Relaxed structures: P63/mmc PdTe(10-10) on C2/m Ga2O3(100)

3 cells of PdTe(10-10) on 4 of Ga2O3(100), with [0001] along [001]; the film is strained by +1.7% and −2.8% in the plane and +1.1% along its normal. The learned potential PET-MAD placed the film on the substrate, for up to three pairs of terminations. DFT then relaxed up to 6 Å on each side of the interface, with the rest of the substrate held and the rest of the film rigid, and the same atoms of each slab alone.

The interface (64 Ga, 96 O, 24 Pd and 24 Te atoms), relaxed in r2SCAN+rVV10:
208
Lattice="0 5.807 0 -12.1587 0 0 0 0 51.2" pbc="T T F"
O -10.641 1.219 6.587
O -7.601 1.219 6.587
O -4.562 1.219 6.587
O -1.522 1.219 6.587
O -10.639 4.522 6.606
O -7.599 4.522 6.606
O -4.56 4.522 6.606
O -1.52 4.522 6.606
Ga -9.121 5.777 6.864
Ga -6.081 5.777 6.864
Ga -3.042 5.777 6.864
Ga -0.002 5.777 6.864
Ga -10.639 2.866 7.465
Ga -7.6 2.866 7.465
Ga -4.56 2.866 7.465
Ga -1.52 2.866 7.465
O -9.12 2.854 8.527
O -6.08 2.854 8.527
O -3.04 2.854 8.527
O 0 2.854 8.527
O -9.119 5.8 8.755
O -6.079 5.8 8.755
O -3.04 5.8 8.755
O 0 5.8 8.755
Ga -10.639 5.769 9.769
Ga -7.599 5.769 9.769
Ga -4.559 5.769 9.769
Ga -1.52 5.769 9.769
Ga -9.121 2.958 10.475
Ga -6.081 2.958 10.475
Ga -3.042 2.958 10.475
Ga -0.002 2.958 10.475
O -10.641 4.153 10.61
O -7.601 4.153 10.61
O -4.561 4.153 10.61
O -1.522 4.153 10.61
O -10.64 1.573 10.68
O -7.6 1.573 10.68
O -4.561 1.573 10.68
O -1.521 1.573 10.68
O -9.119 2.749 12.499
O -6.079 2.749 12.499
O -3.04 2.749 12.499
O 0 2.749 12.499
O -9.119 0.141 12.587
O -6.079 0.141 12.587
O -3.04 0.141 12.587
O 0 0.141 12.587
Ga -10.639 1.353 12.667
Ga -7.599 1.353 12.667
Ga -4.559 1.353 12.667
Ga -1.52 1.353 12.667
Ga -9.119 4.341 13.475
Ga -6.079 4.341 13.475
Ga -3.04 4.341 13.475
Ga 0 4.341 13.475
O -10.639 4.299 14.513
O -7.599 4.299 14.513
O -4.559 4.299 14.513
O -1.52 4.299 14.513
O -10.639 1.485 14.597
O -7.599 1.485 14.597
O -4.559 1.485 14.597
O -1.52 1.485 14.597
Ga -9.119 1.442 15.636
Ga -6.079 1.442 15.636
Ga -3.04 1.442 15.636
Ga 0 1.442 15.636
Ga -10.639 4.431 16.444
Ga -7.599 4.431 16.444
Ga -4.559 4.431 16.444
Ga -1.52 4.431 16.444
O -9.119 5.643 16.524
O -6.079 5.643 16.524
O -3.04 5.643 16.524
O 0 5.643 16.524
O -9.119 3.035 16.612
O -6.079 3.035 16.612
O -3.04 3.035 16.612
O 0 3.035 16.612
O -10.639 4.206 18.44
O -7.599 4.206 18.44
O -4.559 4.206 18.44
O -1.52 4.206 18.44
O -10.639 1.599 18.528
O -7.599 1.599 18.528
O -4.559 1.599 18.528
O -1.52 1.599 18.528
Ga -9.119 2.811 18.608
Ga -6.079 2.811 18.608
Ga -3.04 2.811 18.608
Ga 0 2.811 18.608
Ga -10.639 5.799 19.416
Ga -7.599 5.799 19.416
Ga -4.559 5.799 19.416
Ga -1.52 5.799 19.416
O -9.119 2.943 20.538
O -6.079 2.943 20.538
O -3.04 2.943 20.538
O 0 2.943 20.538
O -9.119 5.756 20.455
O -6.079 5.756 20.455
O -3.04 5.756 20.455
O 0 5.756 20.455
Ga -10.639 2.9 21.577
Ga -7.599 2.9 21.577
Ga -4.559 2.9 21.577
Ga -1.52 2.9 21.577
Ga -9.119 0.081 22.385
Ga -6.079 0.081 22.385
Ga -3.04 0.081 22.385
Ga 0 0.081 22.385
O -10.639 1.293 22.465
O -7.599 1.293 22.465
O -4.559 1.293 22.465
O -1.52 1.293 22.465
O -10.639 4.492 22.553
O -7.599 4.492 22.553
O -4.559 4.492 22.553
O -1.52 4.492 22.553
O -9.114 3.084 24.436
O -0.005 3.084 24.437
O -9.115 5.662 24.369
O -6.074 5.667 24.38
O -3.044 5.668 24.381
O -0.005 5.662 24.37
O -6.073 3.08 24.455
O -3.044 3.079 24.457
Ga -10.639 4.277 24.552
Ga -7.593 4.279 24.56
Ga -4.559 4.282 24.57
Ga -1.525 4.279 24.561
Ga -9.111 1.469 25.273
Ga -6.069 1.468 25.308
Ga -3.048 1.467 25.311
Ga -0.009 1.469 25.275
O -10.638 1.438 26.277
O -7.601 1.436 26.306
O -4.559 1.435 26.345
O -1.517 1.436 26.311
O -10.639 4.383 26.49
O -7.596 4.382 26.505
O -4.559 4.382 26.524
O -1.522 4.382 26.508
Ga -12.155 4.37 27.548
Ga -9.122 4.37 27.546
Ga -6.083 4.369 27.574
Ga -3.036 4.369 27.576
Ga -10.638 1.459 28.156
Ga -7.602 1.459 28.196
Ga -1.517 1.459 28.203
Ga -4.56 1.459 28.253
O -12.142 0.201 28.433
O -9.133 0.201 28.431
O -12.142 2.721 28.413
O -9.133 2.721 28.411
O -6.097 2.723 28.446
O -3.024 2.723 28.448
O -6.097 0.198 28.466
O -3.024 0.198 28.468
Te -8.614 1.478 31.407
Te -4.6 1.478 31.39
Te -0.599 1.478 31.404
Pd -10.684 0.048 32.584
Pd -6.628 0.04 32.608
Pd -2.58 0.039 32.608
Pd -10.684 2.907 32.584
Pd -6.628 2.915 32.608
Pd -2.58 2.916 32.608
Te -8.661 4.381 33.627
Te -0.549 4.381 33.629
Te -4.605 4.381 33.657
Te -10.687 1.478 34.997
Te -6.639 1.478 35.013
Te -2.576 1.478 35.014
Pd -8.664 0.018 36.15
Pd -4.609 0.02 36.151
Pd -0.553 0.019 36.15
Pd -8.664 2.939 36.151
Pd -4.609 2.937 36.153
Pd -0.553 2.939 36.151
Te -10.688 4.383 37.393
Te -6.635 4.383 37.393
Te -2.582 4.383 37.393
Te -8.661 1.48 38.582
Te -4.609 1.48 38.582
Te -0.556 1.48 38.582
Pd -10.69 0.037 39.805
Pd -6.637 0.037 39.805
Pd -2.584 0.037 39.805
Pd -10.688 2.916 39.808
Pd -6.635 2.916 39.808
Pd -2.582 2.916 39.808
Te -8.66 4.378 40.975
Te -4.607 4.378 40.975
Te -0.554 4.378 40.975
Te -10.681 1.467 42.329
Te -6.628 1.467 42.329
Te -2.575 1.467 42.329
Pd -8.654 2.948 43.375
Pd -4.601 2.948 43.375
Pd -0.548 2.948 43.375
Pd -8.653 5.791 43.38
Pd -4.6 5.791 43.38
Pd -0.547 5.791 43.38
Te -10.679 4.369 44.615
Te -6.626 4.369 44.615
Te -2.573 4.369 44.615

The strained slab of P63/mmc PdTe(10-10) alone (24 Pd and 24 Te atoms), relaxed in r2SCAN+rVV10:
48
Lattice="0 5.807 0 -12.1587 0 0 0 0 26.88" pbc="T T F"
Te -8.659 1.476 6.824
Te -4.606 1.476 6.824
Te -0.553 1.476 6.824
Pd -10.686 0.046 8.055
Pd -6.633 0.046 8.055
Pd -2.58 0.046 8.055
Pd -10.686 2.907 8.053
Pd -6.633 2.907 8.053
Pd -2.58 2.907 8.053
Te -8.66 4.381 9.095
Te -4.607 4.381 9.095
Te -0.554 4.381 9.095
Te -10.69 1.48 10.456
Te -6.637 1.48 10.456
Te -2.584 1.48 10.456
Pd -8.665 0.025 11.603
Pd -4.612 0.025 11.603
Pd -0.559 0.025 11.603
Pd -8.665 2.94 11.605
Pd -4.612 2.94 11.605
Pd -0.559 2.94 11.605
Te -10.692 4.389 12.845
Te -6.639 4.389 12.845
Te -2.586 4.389 12.845
Te -8.665 1.485 14.034
Te -4.612 1.485 14.034
Te -0.56 1.485 14.034
Pd -10.693 0.043 15.257
Pd -6.64 0.043 15.257
Pd -2.588 0.043 15.257
Pd -10.692 2.921 15.26
Pd -6.639 2.921 15.26
Pd -2.586 2.921 15.26
Te -8.664 4.383 16.427
Te -4.611 4.383 16.427
Te -0.558 4.383 16.427
Te -10.685 1.473 17.781
Te -6.632 1.473 17.781
Te -2.579 1.473 17.781
Pd -8.658 2.953 18.827
Pd -4.605 2.953 18.827
Pd -0.552 2.953 18.827
Pd -8.656 5.797 18.832
Pd -4.604 5.797 18.832
Pd -0.551 5.797 18.832
Te -10.683 4.375 20.067
Te -6.63 4.375 20.067
Te -2.577 4.375 20.067
